Relaxed structures from a DFT study of interstitial H in amorphous InGaZnO4 (cooled at 3 K/ps)

They can include metastable forms and reference structures, such as a clean host or a free molecule. Learned potentials proposed many of the starting structures, and made any amorphous part.

A periodic cell (24 Ga, 1 H, 24 In, 96 O and 24 Zn atoms, charge -1), relaxed in HSE06:
169
Lattice="12.7998 0 0 0 12.7998 0 0 0 12.7998" pbc="T T T"
In 1.54 2.351 0.044
O 4.143 6.36 0.367
O 6.413 8.649 0.384
O 1.669 11.927 0.359
O 9.593 10.429 0.587
O 11.507 12.3 0.72
O 4.757 3.483 0.939
O 1.887 4.625 0.89
In 9.78 6.516 0.944
O 11.366 7.731 1.003
Ga 3.491 8 0.98
O 1.673 8.039 1.084
O 12.548 1.997 1.163
O 4.596 10.811 1.209
O 11.793 4.866 1.251
O 9.038 4.621 1.356
Ga 3.696 4.887 1.399
In 3.354 12.552 1.376
O 5.306 0.556 1.46
O 12.657 9.846 1.484
Ga 0.259 11.61 1.467
Ga 6.327 11.755 1.716
Zn 9.583 12.315 1.682
O 2.45 1.589 1.802
In 10.756 3.17 1.924
O 6.528 6.135 1.939
Ga 5.432 2.26 2.134
O 9.919 1.337 2.218
Ga 0.567 5.075 2.188
In 10.588 9.295 2.232
O 7.176 2.851 2.419
O 8.872 7.99 2.435
Zn 6.832 8.321 2.383
Ga 7.545 4.707 2.459
O 4.334 8.181 2.613
Ga 0.765 8.59 2.637
O 7.764 12.604 2.569
O 6.47 10.34 3.038
O 0.554 6.645 3.146
In 0.9 1.533 3.181
O 3.523 5.152 3.186
O 10.143 11.093 3.227
O 0.408 12.163 3.227
O 0.638 3.721 3.449
In 4.275 10.114 3.399
O 3.339 11.998 3.508
In 8.518 1.757 3.717
O 4.797 2.494 3.817
O 11.998 8.811 3.781
O 2.01 9.467 3.769
O 10.139 3.321 4.053
In 4.772 6.591 4.066
In 8.186 11.22 4.116
Zn 2.586 3.733 4.249
O 7.735 4.742 4.276
O 10.328 6.394 4.3
Ga 11.97 7.073 4.348
O 6.51 7.77 4.42
In 11.272 12.427 4.428
Zn 3.938 0.863 4.457
Zn 8.663 7.546 4.464
O 12.243 1.396 4.651
Zn 6.22 3.508 4.765
O 9.317 0.217 4.916
O 2.275 1.833 4.871
Zn 11.987 3.222 4.899
In 1.458 11.214 4.94
O 8.539 9.443 5.281
In 9.509 4.814 5.419
Zn 1.952 8.264 5.357
O 5.368 5.121 5.492
O 4.607 10.094 5.521
O 7.23 2.02 5.638
O 3.495 7.258 5.685
H 6.314 12.155 5.743
O 0.267 7.237 5.854
O 12.307 11.356 5.895
O 7.108 11.577 5.909
O 5.081 0.19 5.962
O 2.12 4.519 5.983
In 6.447 9.224 5.983
O 11.91 4.639 6.169
O 8.529 6.554 6.339
Ga 0.732 5.544 6.437
O 2.523 12.225 6.448
Zn 8.496 0.32 6.648
Zn 3.953 4.432 6.605
Zn 6.675 6.023 6.592
O 1.495 9.698 6.572
Ga 4.2 11.51 6.647
Zn 12.384 9.253 6.835
Ga 5.822 1.632 6.92
O 4.232 2.577 6.9
In 2.392 1.504 7.041
Ga 9.155 9.923 6.997
O 10.561 8.839 7.314
Ga 3.931 7.357 7.445
O 5.738 7.72 7.389
O 9.471 4.148 7.474
O 9.433 11.604 7.481
Zn 12.457 12.242 7.6
Zn 9.769 7.14 7.711
O 0.542 1.075 7.917
O 7.54 9.495 7.899
Zn 11.569 4.732 8.142
O 3.842 5.623 8.147
O 0.661 5.68 8.3
O 4.768 11.014 8.332
O 9.072 1.17 8.359
O 6.46 5.158 8.351
Zn 1.856 9.755 8.533
Ga 9.769 2.77 8.679
Zn 8.247 5.007 8.835
O 3.145 8.285 8.809
O 0.067 8.986 8.832
O 2.162 2.959 8.944
O 3.736 0.735 8.988
Zn 2.2 4.884 9.026
O 10.944 6.305 9.029
Zn 6.612 10.839 9.019
O 11.437 3.13 9.236
O 11.638 11.537 9.152
In 6.904 1.84 9.324
In 6.739 7.935 9.259
O 8.523 6.918 9.376
Zn 12.733 7.147 9.492
In 9.612 12.207 9.493
Ga 5.054 5.153 9.564
In 0.363 2.151 9.695
Ga 3.794 11.86 9.704
O 8.465 3.333 9.931
Ga 11.56 9.803 9.886
O 2.139 11.142 9.874
O 7.416 12.36 9.876
Ga 3.543 2.254 9.976
O 5.052 3.353 10.025
O 5.467 6.779 10.512
O 3.193 5.373 10.634
O 6.565 9.541 10.631
O 9.723 10.308 10.628
Ga 9.929 6.895 10.653
In 3.318 7.475 10.712
O 11.319 8.114 10.865
O 1.161 7.157 11.193
O 4.833 11.673 11.239
Zn 1 11.837 11.268
O 10.236 0.093 11.423
O 0.248 0.945 11.391
O 6.597 1.589 11.447
O 0.588 3.727 11.371
Ga 6.473 12.583 11.482
O 12.383 10.411 11.559
O 3.212 1.981 11.723
O 10.183 5.377 11.701
Zn 1.652 5.326 11.84
Zn 5.458 3.122 11.986
In 8.716 3.825 11.998
O 6.846 4.629 12.031
Zn 11.717 4.272 12.085
O 8.646 7.426 12.107
O 3.791 8.891 12.145
In 8.188 9.485 12.092
Ga 10.717 11.206 12.1
Ga 5.273 10.038 12.301
Ga 11.467 1.131 12.502
O 10.445 2.737 12.485
In 0.008 8.45 12.484
In 6.3 6.553 12.632
O 6.951 11.334 12.76

A periodic cell (24 Ga, 24 In, 96 O and 24 Zn atoms), relaxed in r2SCAN:
168
Lattice="12.7998 0 0 0 12.7998 0 0 0 12.7998" pbc="T T T"
O 1.658 11.903 0.258
O 4.208 6.356 0.383
O 6.434 8.635 0.437
O 9.621 10.426 0.635
O 11.511 12.315 0.724
O 4.753 3.397 0.841
O 1.963 4.686 0.897
Ga 3.485 7.994 0.943
O 5.448 0.494 1.04
In 9.858 6.57 0.971
O 12.616 1.997 1.143
O 11.853 4.94 1.148
O 11.424 7.797 1.113
O 1.663 8.026 1.089
O 4.649 10.763 1.095
In 3.444 12.571 1.059
O 9.15 4.69 1.446
Ga 3.784 4.85 1.369
Ga 0.298 11.655 1.447
O 12.667 9.902 1.522
O 2.558 1.604 1.621
Ga 6.379 11.712 1.64
Zn 9.618 12.303 1.706
Ga 5.676 2.128 1.822
O 7.419 2.782 1.786
In 10.931 3.201 1.958
Ga 0.592 5.193 2.1
O 6.467 5.992 2.094
In 10.579 9.399 2.336
Ga 7.563 4.581 2.384
O 8.875 8.038 2.448
Zn 6.901 8.47 2.43
O 10.246 1.226 2.54
O 7.786 12.684 2.479
O 4.278 8.2 2.599
Ga 0.753 8.618 2.639
In 0.998 1.565 3.015
O 6.482 10.395 3.024
O 3.72 5.027 3.19
O 0.601 6.676 3.196
O 3.484 12.106 3.185
O 0.362 12.297 3.173
O 0.607 3.783 3.328
In 4.204 10.178 3.304
O 10.076 11.224 3.344
In 8.458 1.873 3.49
O 5.495 2.038 3.653
O 12.005 8.85 3.835
O 1.956 9.56 3.765
O 10.37 3.383 4.033
In 4.822 6.645 4.002
Zn 2.442 3.953 4.144
Zn 4.064 0.811 4.234
O 7.78 3.967 4.194
In 8.107 11.357 4.209
O 10.318 6.389 4.257
Ga 11.961 7.09 4.349
In 11.088 0.084 4.369
O 6.536 7.806 4.412
O 2.518 2.004 4.469
Zn 8.726 7.616 4.476
Zn 5.88 3.57 4.614
O 12.63 1.501 4.873
Zn 12.148 3.328 4.895
In 1.076 11.186 4.923
O 8.999 0.563 5.034
O 8.623 9.417 5.27
In 9.577 4.757 5.42
Zn 2.024 8.389 5.369
O 4.419 9.973 5.434
O 5.351 5.106 5.505
O 3.397 7.145 5.647
O 11.998 11.595 5.773
O 4.895 0.179 5.879
O 0.236 7.293 5.89
O 1.954 4.43 5.964
In 6.421 9.344 5.954
O 7.034 11.402 5.973
O 11.872 4.718 6.19
O 2.354 12.265 6.211
O 8.518 6.451 6.264
In 1.843 1.58 6.429
Ga 4.057 11.462 6.449
Ga 0.705 5.615 6.486
Zn 3.827 4.428 6.575
Zn 6.65 6.053 6.618
O 1.3 9.742 6.564
Zn 8.048 0.208 6.777
O 3.772 2.551 6.859
Zn 12.339 8.975 6.959
Ga 9.122 10.008 6.974
Ga 5.013 1.318 7.277
O 5.708 7.745 7.321
Ga 3.902 7.357 7.399
O 6.782 1.63 7.478
O 9.483 4.109 7.507
O 10.499 8.898 7.479
O 9.368 11.707 7.488
Zn 12.183 12.261 7.529
Zn 9.681 7.167 7.699
O 0.349 1.124 7.8
O 7.555 9.484 7.954
O 3.807 5.611 8.116
Zn 11.556 4.778 8.159
O 4.699 11.013 8.185
O 6.455 5.191 8.349
O 0.686 5.687 8.342
Zn 1.824 9.843 8.505
O 9.154 1.205 8.615
O 3.101 8.323 8.74
Ga 9.862 2.81 8.787
Zn 8.238 4.997 8.845
O 0.109 8.956 8.906
Zn 6.572 10.863 8.945
O 4.36 0.793 9.012
O 2.184 2.895 9.033
O 10.937 6.364 9.001
Zn 2.185 4.809 9.069
In 6.71 7.947 9.238
O 11.628 11.519 9.163
O 11.497 3.261 9.38
O 8.503 6.911 9.37
In 7.184 1.806 9.49
Ga 5.039 5.166 9.549
In 9.59 12.174 9.536
In 0.374 2.109 9.643
Zn 12.738 7.12 9.565
Ga 3.88 11.879 9.628
O 2.147 11.349 9.715
Ga 11.525 9.768 9.877
O 7.32 12.38 9.881
Ga 3.619 2.227 9.954
O 5.131 3.341 9.989
O 8.536 3.432 10.027
O 5.45 6.791 10.496
O 3.227 5.338 10.635
Ga 9.912 6.88 10.65
In 3.31 7.473 10.642
O 6.503 9.549 10.637
O 9.709 10.29 10.657
O 11.307 8.097 10.91
O 1.177 7.151 11.204
O 4.793 11.682 11.234
Zn 0.989 11.847 11.188
O 0.206 0.939 11.353
O 0.648 3.736 11.379
O 10.193 0.082 11.467
O 6.703 1.63 11.525
O 12.387 10.415 11.538
O 3.18 1.632 11.59
Ga 6.411 12.62 11.553
O 10.202 5.372 11.707
Zn 5.588 3.218 11.921
Zn 1.677 5.351 11.861
Zn 11.743 4.277 11.998
In 8.742 3.825 12.14
O 6.893 4.698 12.076
O 8.652 7.42 12.127
O 3.772 8.87 12.101
In 8.201 9.49 12.098
Ga 10.729 11.196 12.127
Ga 5.284 9.99 12.222
Ga 11.467 1.116 12.483
In 0.009 8.48 12.504
O 10.467 2.722 12.605
In 1.584 2.319 12.723
In 6.342 6.592 12.69
O 7.028 11.297 12.7
